Relaxed structures: amorphous SiO2/HfO2 with an oxide layer of 75% Nd and 25% Ta

Each slab has the added oxide between SiO2 below and HfO2 above. Learned potentials melted, quenched and relaxed it. DFT then relaxed only its middle, for up to 12 steps.

A slab (Hf24Nd6O110Si24Ta2), relaxed in r2SCAN:
166
Lattice="10.5 0 0 0 10.5 0 0 0 30" pbc="T T F"
O 4.412 6.795 5.477
O 7.144 5.593 5.578
O 6.762 8.245 5.617
O 9.366 8.758 5.625
O 7.743 0.365 5.811
O 1.712 7.989 5.807
O 1.966 5.513 6.013
Si 6.051 6.814 5.992
O 9.973 4.476 6.06
Si 2.872 6.86 6.198
Si 7.913 9.271 6.206
O 7.751 3.126 6.356
Si 8.308 4.665 6.382
Si 0.274 8.526 6.445
O 5.55 1.588 6.487
Si 7.18 1.645 6.686
Si 0.908 4.649 6.919
O 0.64 10.018 6.936
O 3.124 0.401 7.038
O 1.903 3.441 7.442
Si 4.538 0.977 7.605
O 5.881 6.712 7.604
O 10.245 7.582 7.645
O 8.402 5.485 7.779
O 3.268 7.054 7.775
Si 1.796 0.036 7.907
O 7.734 9.245 7.854
O 4.245 4.676 7.98
O 7.498 1.3 8.264
O 0.429 5.288 8.351
Si 4.544 6.226 8.362
Si 9.655 6.299 8.43
Si 3.195 3.532 8.454
O 5.365 10.351 8.455
O 4.045 2.17 8.563
O 1.057 1.199 8.802
Si 6.973 10.341 8.813
O 2.264 9.379 8.953
O 2.762 4.161 9.883
O 4.574 6.484 9.939
O 9.288 6.37 9.988
O 7.328 10.102 10.339
Si 0.864 1.299 10.43
Si 1.971 9.112 10.513
O 9.15 3.739 10.895
O 9.818 1.13 10.97
O 0.621 8.443 10.956
O 1.829 0.164 11.151
O 1.301 2.63 11.162
Si 1.885 4.125 11.228
Si 9.573 5.311 11.214
Si 4.514 7.413 11.237
O 3.325 8.543 11.226
O 5.896 8.206 11.323
O 0.72 5.215 11.389
Si 6.737 9.501 11.729
Si 9.077 2.421 11.844
O 7.524 1.954 12.001
O 5.685 0.124 12.353
O 4.97 2.676 12.394
O 8.708 5.802 12.441
O 2.811 4.181 12.557
O 4.391 6.535 12.564
O 7.891 9.081 12.74
Nd 10.144 9.6 12.656
Si 6.18 1.66 12.832
O 9.784 2.467 13.265
Si 3.899 3.349 13.434
O 0.046 7.526 13.719
Nd 3.268 10.324 13.698
O 1.149 0.2 13.964
Nd 8.315 6.958 14.236
O 2.641 8.15 14.2
O 3.172 2.158 14.273
O 6.234 1.634 14.413
Hf 3.911 6.332 14.424
O 4.565 4.381 14.515
Si 1.304 7.314 14.684
O 2.017 5.87 14.846
Nd 0.775 2.262 14.974
O 8.983 9.047 15.281
O 5.093 7.637 15.407
O 9.065 5.118 15.465
O 3.76 10.447 16.101
O 0.849 7.831 16.181
Nd 5.236 2.133 16.328
O 0.304 0.299 16.635
O 1.826 3.456 16.609
Si 8.116 5.124 16.723
Ta 10.048 9.134 16.725
O 7.453 6.651 16.783
Hf 4.995 9.053 16.769
O 6.355 0.04 16.916
O 7.097 3.838 16.88
Nd 2.189 0.261 18.179
O 3.557 2.165 18.237
O 3.514 8.514 18.22
O 8.746 9.053 18.216
O 8.732 5.13 18.306
Hf 2.081 3.699 18.477
O 3.359 5.636 18.481
O 0.849 8.658 18.547
O 8.538 1.846 18.577
O 0.909 5.619 18.583
O 6.089 8.694 18.581
O 6.049 1.943 18.652
O 0.851 2.068 18.696
Hf 7.311 0.217 18.786
O 6.179 5.373 18.847
Hf 7.316 7.044 18.834
Hf 7.349 3.544 18.984
Ta 2.146 7.1 18.991
O 3.64 0.114 20.029
Hf 9.991 1.86 20.096
Hf 4.588 1.959 20.078
Hf 10.033 5.313 20.085
Hf 4.654 5.374 20.147
O 8.875 7.129 20.091
Hf 10.012 8.974 20.123
O 3.526 3.693 20.224
Hf 4.716 8.901 20.152
O 8.785 0.051 20.283
O 8.814 3.662 20.377
O 3.457 7.205 20.43
O 0.797 0.094 20.518
O 6.118 0.059 20.493
O 0.831 3.76 20.534
O 6.032 3.594 20.605
O 0.913 7.14 20.566
O 6.058 7.189 20.587
O 4.924 1.897 22.233
O 10.178 1.896 22.209
O 4.923 5.396 22.232
O 10.177 5.395 22.209
O 4.923 8.896 22.233
O 10.176 8.895 22.209
O 2.206 1.889 22.418
O 7.451 1.898 22.417
O 2.205 5.391 22.416
O 7.45 5.396 22.417
O 2.206 8.892 22.419
O 7.448 8.897 22.419
Hf 1.092 0.141 22.697
Hf 6.336 0.147 22.714
Hf 1.091 3.64 22.694
Hf 6.336 3.646 22.715
Hf 1.091 7.141 22.694
Hf 6.336 7.145 22.714
Hf 3.671 1.89 23.816
Hf 8.928 1.895 23.797
Hf 3.67 5.39 23.814
Hf 8.928 5.394 23.796
Hf 3.671 8.89 23.816
Hf 8.927 8.895 23.797
O 2.523 0.14 24.237
O 4.966 0.144 24.189
O 7.78 0.148 24.232
O 10.219 0.145 24.165
O 2.523 3.64 24.232
O 4.967 3.644 24.19
O 7.782 3.647 24.233
O 10.222 3.642 24.165
O 2.523 7.14 24.232
O 4.967 7.142 24.189
O 7.781 7.145 24.231
O 10.22 7.146 24.163

A slab (Hf24Nd6O110Si24Ta2), relaxed in r2SCAN:
166
Lattice="10.5 0 0 0 10.5 0 0 0 29" pbc="T T F"
O 4.008 6.889 5.053
O 0.987 2.714 5.191
O 1.86 5.415 5.18
O 1.375 8.033 5.237
O 0.278 0.039 5.384
O 5.607 4.732 5.424
O 6.736 7.254 5.438
O 9.162 8.438 5.591
Si 5.41 6.345 5.748
Si 2.464 6.873 5.65
O 5.872 1.86 5.774
Si 0.933 4.253 5.813
O 9.908 4.815 5.918
Si 0.179 8.973 5.89
Si 1.073 1.298 6.043
O 6.916 9.828 6.037
Si 6.163 3.413 6.241
Si 7.649 8.38 6.229
O 2.594 0.757 6.264
O 7.766 3.491 6.26
Si 6.219 0.589 6.771
Si 8.824 4.387 7.059
O 1.383 4.031 7.342
O 5.21 6.527 7.346
O 2.664 7.051 7.27
O 4.829 0.07 7.468
O 0.377 8.959 7.489
O 0.527 1.597 7.573
Si 3.307 0.58 7.719
O 5.564 3.476 7.742
O 8.032 5.595 7.739
O 7.77 8.082 7.839
O 7.292 1.156 7.884
Si 3.836 6.4 8.197
O 3.392 2.081 8.342
Si 0.557 3.048 8.321
O 9.531 3.603 8.299
O 3.46 4.846 8.32
Si 4.21 3.451 8.605
O 2.446 10.055 8.681
Si 8.023 6.808 8.796
Si 1.06 9.182 8.953
Si 7.176 0.988 9.49
O 9.403 6.941 9.642
O 4.253 7.189 9.557
O 1.377 7.747 9.652
O 6.837 6.5 9.813
O 0.98 2.747 9.854
O 7.147 9.954 9.945
O 5.752 1.59 9.956
O 0.894 5.208 10.038
O 4.387 3.647 10.188
O 0.226 9.923 10.165
O 8.351 1.766 10.314
Si 0.344 6.698 10.347
Si 5.511 6.933 10.616
Si 0.6 3.929 10.985
Si 5.375 2.729 11.059
O 9.509 3.905 11.324
O 6.756 3.509 11.421
Si 8.259 2.882 11.494
O 5.969 8.286 11.48
Si 7.002 9.576 11.542
Nd 2.11 1.29 11.637
O 4.973 5.925 11.704
Si 10.11 9.937 11.769
O 8.603 9.345 11.908
O 0.363 6.671 11.959
O 10.482 0.928 12.206
O 4.415 2.11 12.188
O 1.614 3.526 12.153
O 6.373 0.221 12.467
O 0.606 9.039 12.733
O 8.312 2.383 13.034
Nd 4.278 7.13 13.447
Si 0.519 7.512 13.386
Hf 4.857 0.741 13.832
O 2.759 1.017 13.84
O 4.731 9.227 14.006
O 1.946 7.2 14.147
Nd 2.824 3.595 14.334
O 9.797 7.228 14.343
O 0.284 2.957 14.597
Ta 8.962 2.85 14.711
O 4.984 2.608 14.822
O 6.2 6.945 14.756
O 4.041 5.39 14.978
O 7.941 4.323 15.314
O 8.951 1.243 15.602
O 1.483 4.987 15.749
Hf 5.974 5.057 15.703
O 5.256 0.261 15.786
Nd 1.088 0.988 15.778
Hf 5.701 8.714 15.848
O 7.702 9.082 15.867
Ta 2.366 6.658 16.276
Nd 8.817 6.951 16.327
O 3.884 7.779 16.263
O 2.663 2.622 16.513
Hf 4.788 1.948 16.861
O 0.929 7.614 16.947
Hf 8.444 10.445 17.132
O 5.198 3.916 17.191
O 6.556 6.191 17.187
O 10.484 10.12 17.151
O 6.775 1.591 17.498
O 0.233 2.332 17.52
Hf 1.288 4.078 17.573
O 10.079 5.204 17.621
O 2.784 5.567 17.864
O 5.973 9.013 17.936
O 8.822 8.635 18.186
O 4.078 0.739 18.311
Hf 0.668 8.791 18.782
O 2.635 8.776 18.838
Nd 5.041 5.444 18.97
O 8.604 0.68 19.071
Hf 4.41 9.531 19.22
Hf 10.207 1.888 19.413
Hf 6.995 1.991 19.422
O 8.593 3.319 19.461
Hf 9.464 5.331 19.529
O 7.994 6.601 19.545
Hf 7.328 8.479 19.526
O 0.704 3.753 19.725
O 0.305 7.067 19.811
O 0.629 0.118 19.86
O 5.862 3.55 19.924
O 5.588 7.525 19.917
O 6.165 0.036 19.999
O 4.472 1.892 21.569
O 9.723 1.895 21.558
O 4.472 5.391 21.569
O 9.726 5.397 21.555
O 4.468 8.899 21.57
O 9.722 8.905 21.555
O 1.754 1.896 21.76
O 7 1.893 21.763
O 1.755 5.393 21.757
O 7 5.396 21.755
O 1.752 8.897 21.762
O 6.998 8.896 21.756
Hf 0.638 0.148 22.043
Hf 0.64 3.644 22.04
Hf 5.887 3.644 22.049
Hf 0.641 7.145 22.038
Hf 5.886 7.145 22.05
Hf 5.884 0.145 22.052
Hf 8.478 1.894 23.145
Hf 8.477 5.396 23.14
Hf 8.475 8.896 23.141
Hf 3.224 1.892 23.155
Hf 3.223 5.391 23.153
Hf 3.222 8.894 23.156
O 4.52 0.144 23.53
O 9.771 0.148 23.518
O 4.52 3.64 23.525
O 9.771 3.646 23.511
O 4.521 7.143 23.525
O 9.773 7.148 23.508
O 2.076 0.146 23.576
O 7.33 0.143 23.574
O 2.076 3.645 23.576
O 7.331 3.648 23.571
O 2.079 7.142 23.571
O 7.332 7.147 23.569

A slab (Hf24Nd6O110Si24Ta2), relaxed in r2SCAN:
166
Lattice="10.5 0 0 0 10.5 0 0 0 30" pbc="T T F"
O 7.545 0.778 5.481
O 10.329 0.141 5.597
O 1.851 8.677 5.709
O 4.796 1.503 5.825
O 2.401 5.958 5.927
O 2.276 0.732 5.975
O 6.737 3.185 5.993
Si 8.825 0.057 6.21
Si 6.364 1.635 6.238
O 4.416 7.71 6.21
O 8.548 8.969 6.205
Si 1.202 10.078 6.302
O 6.147 5.694 6.405
Si 2.773 7.508 6.362
O 2.776 3.269 6.485
Si 3.366 1.736 6.592
O 0.393 4.509 6.941
Si 2.027 4.667 6.895
Si 6.69 4.343 7.106
O 9.346 6.672 7.146
Si 5.548 6.995 7.167
Si 8.456 7.984 7.47
O 8.212 4.478 7.648
O 8.913 0.657 7.742
O 6.854 7.806 7.678
O 6.475 1.238 7.82
Si 9.656 5.201 7.757
O 0.888 9.844 7.893
O 2.497 7.604 7.962
O 3.584 1.217 8.107
O 5.593 3.934 8.248
O 2.55 5.073 8.383
O 4.798 6.534 8.527
Si 7.773 1.135 8.804
O 9.142 8.653 8.775
Si 3.217 6.475 8.873
Si 0.05 9.358 9.195
O 10.115 5.268 9.304
Si 3.578 1.311 9.703
O 7.508 2.721 9.708
Si 5.833 3.476 9.777
O 7.52 0.213 10.072
O 10.232 0.153 10.063
O 2.047 1.708 10.095
O 4.699 2.427 10.12
O 1.062 8.543 10.114
O 10.02 2.505 10.324
O 2.776 6.656 10.402
O 4.018 10.455 10.434
Si 0.608 1.333 10.722
O 6.035 4.643 10.843
Si 10.374 5.106 10.914
Si 8.645 2.928 11.042
Si 1.566 7.455 11.176
O 1.135 4.22 11.421
O 8.946 4.444 11.483
O 0.21 6.575 11.471
Si 7.401 0.297 11.728
O 3.752 4.36 11.819
Si 4.551 10.21 11.988
O 8.153 1.812 12.096
O 5.881 0.72 12.17
O 5.047 8.742 12.23
O 0.783 0.953 12.276
Si 5.243 4.766 12.348
O 2.202 7.999 12.526
O 7.977 9.607 12.527
Si 2.324 4.224 12.56
O 3.356 0.347 12.921
O 2.347 2.766 13.21
O 4.977 6.123 13.214
Si 2.03 1.197 13.304
O 6.084 3.803 13.323
O 2.181 5.38 13.67
Ta 3.156 7.207 14.05
Nd 6.635 8.239 14.022
Nd 7.131 1.895 14.639
O 4.404 8.415 14.702
O 1.58 0.979 14.842
O 7.577 6.18 14.953
O 10.442 4.236 15.209
O 1.788 7.643 15.273
O 7.049 10.238 15.283
O 9.409 1.543 15.426
O 4.972 2.397 15.455
Nd 5.573 4.821 15.476
O 3.638 6.121 15.719
O 2.169 3.337 16.042
Hf 1.661 5.424 16.084
Hf 3.362 1.636 16.239
Ta 0.285 2.512 16.158
O 7.511 3.624 16.193
Hf 8.863 5.262 16.162
O 3.276 10.141 16.337
Nd 0.732 9.578 16.4
O 6.224 8.094 16.517
O 10.47 6.347 16.794
Hf 4.296 8.499 16.868
Hf 7.127 9.829 17.209
O 1.176 1.193 17.328
O 10.181 3.439 17.663
O 5.1 4.426 17.721
O 9.104 9.823 17.697
O 6.673 1.328 17.755
O 2.229 5.169 17.959
O 8.058 5.304 18.008
O 3.687 1.727 18.192
Hf 6.939 3.356 18.285
O 5.331 9.671 18.277
O 1.63 9.263 18.409
O 3.791 7.486 18.47
Hf 3.6 3.927 18.979
O 7.604 8.094 19.137
Hf 1.948 0.625 19.245
Hf 5.418 0.877 19.492
O 1.709 2.704 19.512
O 8.396 2.811 19.463
Nd 1.759 6.994 19.482
O 5.448 2.862 19.624
Hf 8.658 6.399 19.573
Hf 10.281 3.297 19.709
Hf 9.048 9.581 19.734
O 10.089 7.88 19.807
Nd 5.497 7.563 19.962
O 10.424 5.245 20.107
O 7.165 0.032 20.237
O 0.083 0.388 20.191
O 3.639 0.177 20.275
O 3.617 5.436 20.276
O 7.002 5.741 20.355
O 1.863 3.937 21.936
O 5.365 3.937 21.933
O 8.867 3.939 21.931
O 1.857 9.189 21.929
O 5.366 9.187 21.929
O 8.876 9.189 21.929
O 1.864 1.216 22.123
O 5.365 1.212 22.124
O 8.867 1.216 22.12
O 1.862 6.463 22.125
O 5.363 6.462 22.125
O 8.864 6.465 22.12
Hf 0.115 0.097 22.414
Hf 3.612 0.101 22.412
Hf 7.117 0.1 22.41
Hf 0.112 5.346 22.416
Hf 3.611 5.348 22.419
Hf 7.114 5.349 22.415
Hf 1.864 2.682 23.518
Hf 5.365 2.684 23.515
Hf 8.867 2.682 23.514
Hf 1.861 7.936 23.513
Hf 5.364 7.935 23.512
Hf 8.866 7.935 23.511
O 0.114 1.531 23.941
O 3.614 1.536 23.939
O 7.116 1.535 23.938
O 0.11 3.974 23.89
O 3.614 3.977 23.891
O 7.116 3.977 23.886
O 0.111 6.783 23.941
O 3.612 6.788 23.941
O 7.114 6.787 23.939
O 0.115 9.226 23.891
O 3.61 9.228 23.88
O 7.117 9.227 23.88

A slab (Hf24Nd6O110Si24Ta2), relaxed in r2SCAN:
166
Lattice="10.5 0 0 0 10.5 0 0 0 29" pbc="T T F"
O 3.939 5.173 5.092
O 6.318 6.711 5.069
O 8.316 8.392 5.248
O 1.421 1.264 5.323
O 9.181 1.003 5.389
O 1.202 4.577 5.388
O 3.978 0.631 5.524
O 0.269 9.429 5.524
O 8.992 4.563 5.586
O 10.44 6.802 5.596
O 5.67 9.144 5.556
O 6.534 1.057 5.748
Si 5.37 5.598 5.761
Si 6.825 8.054 5.831
Si 0.126 0.5 5.907
O 6.305 4.277 5.918
Si 2.709 4.539 5.98
Si 9.786 8.22 5.954
Si 10.389 5.257 6.069
Si 5.329 0.082 6.199
Si 2.78 1.459 6.192
O 3.137 3.019 6.277
Si 7.97 1.132 6.471
Si 7.769 4.099 6.576
O 8.038 2.604 7.106
O 4.993 6.322 7.162
O 2.613 5.385 7.364
O 0.086 0.824 7.519
O 7.034 8.044 7.46
O 9.595 8.329 7.57
O 8.042 10.459 7.583
O 2.591 0.856 7.693
O 10.423 5.112 7.703
O 5.168 0.045 7.822
O 7.86 4.992 7.926
Si 8.206 8.943 8.148
Si 3.793 6.082 8.205
Si 1.27 0.757 8.62
Si 9.235 4.966 8.795
O 3.086 7.464 8.759
O 1.281 9.695 9.104
Si 4.8 0.185 9.4
O 4.617 5.292 9.386
O 9.569 3.572 9.586
Si 2.444 8.678 9.658
O 8.295 9.059 9.745
O 1.125 1.86 9.772
O 4.384 1.697 9.891
O 9.05 6.126 9.896
O 3.603 9.76 9.992
O 6.011 10.044 10.225
O 6.769 3.545 10.34
Si 0.472 3.236 10.377
O 1.354 4.561 10.399
O 7.987 1.162 10.512
Si 5.607 4.709 10.538
Si 7.531 10.105 10.75
O 6.574 5.929 11.109
O 1.887 8.143 11.054
Si 7.192 2.299 11.347
Si 8.18 6.092 11.303
Si 4.396 2.302 11.442
O 4.54 3.945 11.506
Nd 0.743 6.318 11.719
O 5.817 1.716 11.976
O 0.132 2.876 11.972
O 8.773 7.392 11.979
O 9.006 4.96 12.158
O 3.119 1.896 12.32
O 7.707 9.728 12.286
O 8.073 2.677 12.653
Nd 2.243 10.158 12.74
Si 9.411 3.532 12.87
O 0.09 9.896 13.016
O 2.011 5.532 13.376
Hf 9.106 8.761 13.385
O 3.174 8.314 13.624
Nd 2.071 3.32 14.042
O 10.441 7.196 14.045
O 10.065 3.855 14.295
O 6.26 5.86 14.252
O 5.698 2.782 14.522
Nd 5.271 7.902 14.505
O 5.48 10.3 14.456
Hf 1.974 7.097 14.728
O 1.928 0.978 14.766
O 7.829 8.423 14.949
Ta 6.316 1.178 15.352
O 8.138 1.665 15.525
Hf 5.669 4.52 15.48
O 3.777 6.391 15.563
Nd 9.398 5.755 15.733
O 1.56 8.865 15.84
O 3.414 3.676 15.869
O 1.253 5.891 16.241
O 7.533 4.298 16.254
Ta 1.701 0.125 16.42
Si 7.438 8.639 16.535
O 6.092 7.733 16.829
O 6.95 10.151 16.763
O 5.594 1.843 17.004
O 0.288 1.18 17.109
Hf 8.61 2.72 17.206
O 8.732 7.872 17.242
O 3.186 0.822 17.318
Hf 2.942 5.676 17.346
O 9.963 4.196 17.43
O 4.938 4.646 17.543
Hf 3.79 2.68 17.657
O 3.537 7.604 17.882
O 2.262 3.866 18.327
O 8.602 0.963 18.359
O 1.422 9.706 18.543
O 7.365 3.134 18.759
Hf 5.41 7.675 18.874
Nd 6.44 0.734 18.962
O 1.664 6.302 18.951
Hf 10.4 0.625 19.067
Hf 0.493 4.489 19.149
O 7.007 6.277 19.106
Hf 8.556 7.679 19.244
O 6.97 8.934 19.189
Hf 6.037 4.478 19.26
Hf 2.351 8.176 19.379
O 4.708 2.67 19.52
O 10.248 2.591 19.662
O 4.501 6.016 19.734
O 9.661 6.006 19.706
O 4.214 9.208 19.701
O 9.61 9.371 19.75
O 0.574 0.752 21.318
O 5.824 0.753 21.32
O 0.574 4.262 21.316
O 5.824 4.258 21.319
O 0.576 7.759 21.317
O 5.825 7.759 21.319
O 3.297 0.762 21.513
O 8.546 0.763 21.513
O 3.297 4.262 21.514
O 8.546 4.262 21.512
O 3.297 7.761 21.512
O 8.548 7.76 21.513
Hf 4.411 2.512 21.806
Hf 9.66 2.513 21.802
Hf 4.412 6.013 21.803
Hf 9.662 6.012 21.8
Hf 4.413 9.512 21.802
Hf 9.663 9.512 21.8
Hf 1.826 0.759 22.902
Hf 7.077 0.759 22.904
Hf 1.826 4.261 22.902
Hf 7.077 4.261 22.904
Hf 1.826 7.76 22.902
Hf 7.078 7.76 22.903
O 0.534 2.513 23.271
O 2.974 2.511 23.33
O 5.784 2.511 23.277
O 8.225 2.513 23.329
O 0.533 6.013 23.274
O 2.974 6.011 23.327
O 5.784 6.015 23.275
O 8.226 6.009 23.328
O 0.533 9.511 23.274
O 2.974 9.511 23.326
O 5.784 9.512 23.275
O 8.225 9.511 23.326

A slab (Hf24Nd6O110Si24Ta2), relaxed in r2SCAN:
166
Lattice="10.5 0 0 0 10.5 0 0 0 30" pbc="T T F"
O 1.486 5.811 5.386
O 2.027 2.975 5.641
O 1.448 0.438 5.679
O 0.643 8.482 5.742
O 9.312 0.175 6.06
O 3.98 1.221 6.057
O 10.128 4.132 6.138
Si 1.259 4.335 6.099
O 6.756 0.891 6.222
Si 1.515 7.2 6.295
O 5.111 9.277 6.303
Si 0.287 9.986 6.301
Si 2.407 1.551 6.375
O 3.102 7.544 6.508
Si 5.26 0.381 6.628
Si 8.188 0.898 7.034
Si 4.492 8.036 7.186
O 7.865 5.227 7.315
O 8.543 2.497 7.361
Si 9.067 4.085 7.394
O 5.612 6.841 7.382
O 1.867 4.511 7.602
O 0.76 6.857 7.701
O 0.387 9.993 7.925
O 2.063 1.444 8.005
O 5.217 0.581 8.228
Si 6.961 6.324 8.181
O 8.077 10.421 8.38
Si 0.943 5.465 8.522
O 10.018 4.666 8.645
O 7.754 7.709 8.613
O 4.125 8.691 8.643
Si 0.948 0.635 8.926
Si 7.769 9.165 9.345
Si 4.861 9.972 9.336
O 6.707 5.641 9.614
O 10.455 1.639 9.722
O 1.454 5.893 9.938
O 6.298 9.507 9.942
O 1.579 10.144 10.055
O 8.877 9.21 10.521
O 4.018 10.235 10.685
O 3.62 5.288 11.081
Si 2.592 9.524 11.129
Si 9.794 1.919 11.216
O 8.216 2.2 11.204
Si 7.023 5.835 11.185
Si 2.324 6.243 11.228
O 2.575 7.874 11.274
O 8.458 5.248 11.765
O 6.913 7.328 11.785
O 0.178 3.136 11.923
O 6.055 4.766 11.875
O 9.959 0.533 12.112
Si 9.047 9.688 12.064
Si 4.496 4.497 12.24
O 4.511 2.884 12.341
O 1.367 5.652 12.436
Nd 6.452 1.712 12.492
O 2.254 10.17 12.555
O 7.517 9.953 12.701
Si 0.687 4.273 12.962
O 9.503 8.481 13.039
Si 8.361 5.003 13.363
O 4.127 5.333 13.545
Ta 7.194 8.134 13.598
O 7.584 3.604 13.827
O 9.907 4.798 13.885
O 1.75 3.623 14.024
O 7.644 6.226 14.127
O 5.476 8.325 14.099
Si 2.597 10.276 14.117
O 4.154 0.049 14.468
O 1.717 1.021 14.732
O 2.255 8.83 14.811
O 6.997 1.454 15.09
Si 1.504 2.535 15.241
Nd 10.432 8.014 15.166
Si 7.009 3.067 15.28
O 7.989 8.544 15.327
O 5.486 3.46 15.572
Nd 3.773 5.01 15.613
O 0.042 2.817 15.803
Hf 4.321 8.673 15.821
O 1.804 6.307 16.291
O 9.373 6.277 16.259
O 5.018 6.836 16.273
O 10.275 10.018 16.343
Nd 4.664 1.323 16.413
O 2.636 2.936 16.37
O 7.919 3.628 16.492
Hf 9.81 4.468 16.691
O 5.76 9.628 16.714
Nd 7.977 10.49 16.809
O 3.101 10.104 16.923
Nd 7.144 6.668 17.156
Hf 1.283 10.162 17.593
O 0.71 8.112 17.922
O 0.812 4.657 18.102
Ta 1.966 6.531 18.116
O 1.024 1.55 18.241
O 6.298 1.562 18.161
O 3.325 7.86 18.181
O 8.868 1.637 18.397
O 6.137 4.8 18.362
O 3.321 5.008 18.356
O 8.415 8.479 18.395
O 3.73 1.734 18.485
O 8.811 4.803 18.469
Hf 2.283 3.104 18.67
Hf 7.404 3.18 18.775
O 5.936 7.253 19.423
O 0.639 10.043 19.626
Hf 10.186 8.29 19.737
O 0.811 6.539 19.834
O 5.893 9.908 19.821
Hf 5.008 1.323 19.9
Hf 10.144 1.397 19.852
Hf 4.803 4.918 19.868
Hf 4.274 8.455 19.862
Hf 10.151 4.789 19.971
Hf 7.312 8.549 20.059
O 0.809 3.142 20.154
O 6.018 3.114 20.247
O 8.769 3.196 20.441
O 3.494 3.35 20.379
O 3.508 10.229 20.438
O 3.615 6.622 20.484
O 8.705 6.905 20.464
O 8.739 10.038 20.469
O 4.777 1.438 22.069
O 10.024 1.447 22.057
O 4.781 4.94 22.067
O 10.026 4.945 22.061
O 4.781 8.433 22.072
O 10.028 8.442 22.061
O 2.25 1.433 22.253
O 7.496 1.448 22.261
O 2.251 4.933 22.255
O 7.499 4.95 22.266
O 2.255 8.432 22.26
O 7.499 8.445 22.264
Hf 3.367 3.185 22.546
Hf 8.612 3.197 22.546
Hf 3.369 6.681 22.55
Hf 8.614 6.696 22.55
Hf 8.612 10.197 22.544
Hf 3.367 10.184 22.551
Hf 0.777 1.435 23.641
Hf 0.778 4.933 23.644
Hf 0.779 8.434 23.645
Hf 6.028 1.443 23.654
Hf 6.028 4.943 23.656
Hf 6.03 8.44 23.659
O 4.734 3.192 24.023
O 9.985 3.193 24.017
O 4.731 6.684 24.032
O 9.982 6.691 24.023
O 4.731 10.19 24.03
O 9.981 10.197 24.015
O 1.926 3.182 24.068
O 7.177 3.194 24.076
O 1.923 6.68 24.069
O 7.176 6.697 24.082
O 1.922 10.183 24.068
O 7.174 10.194 24.073
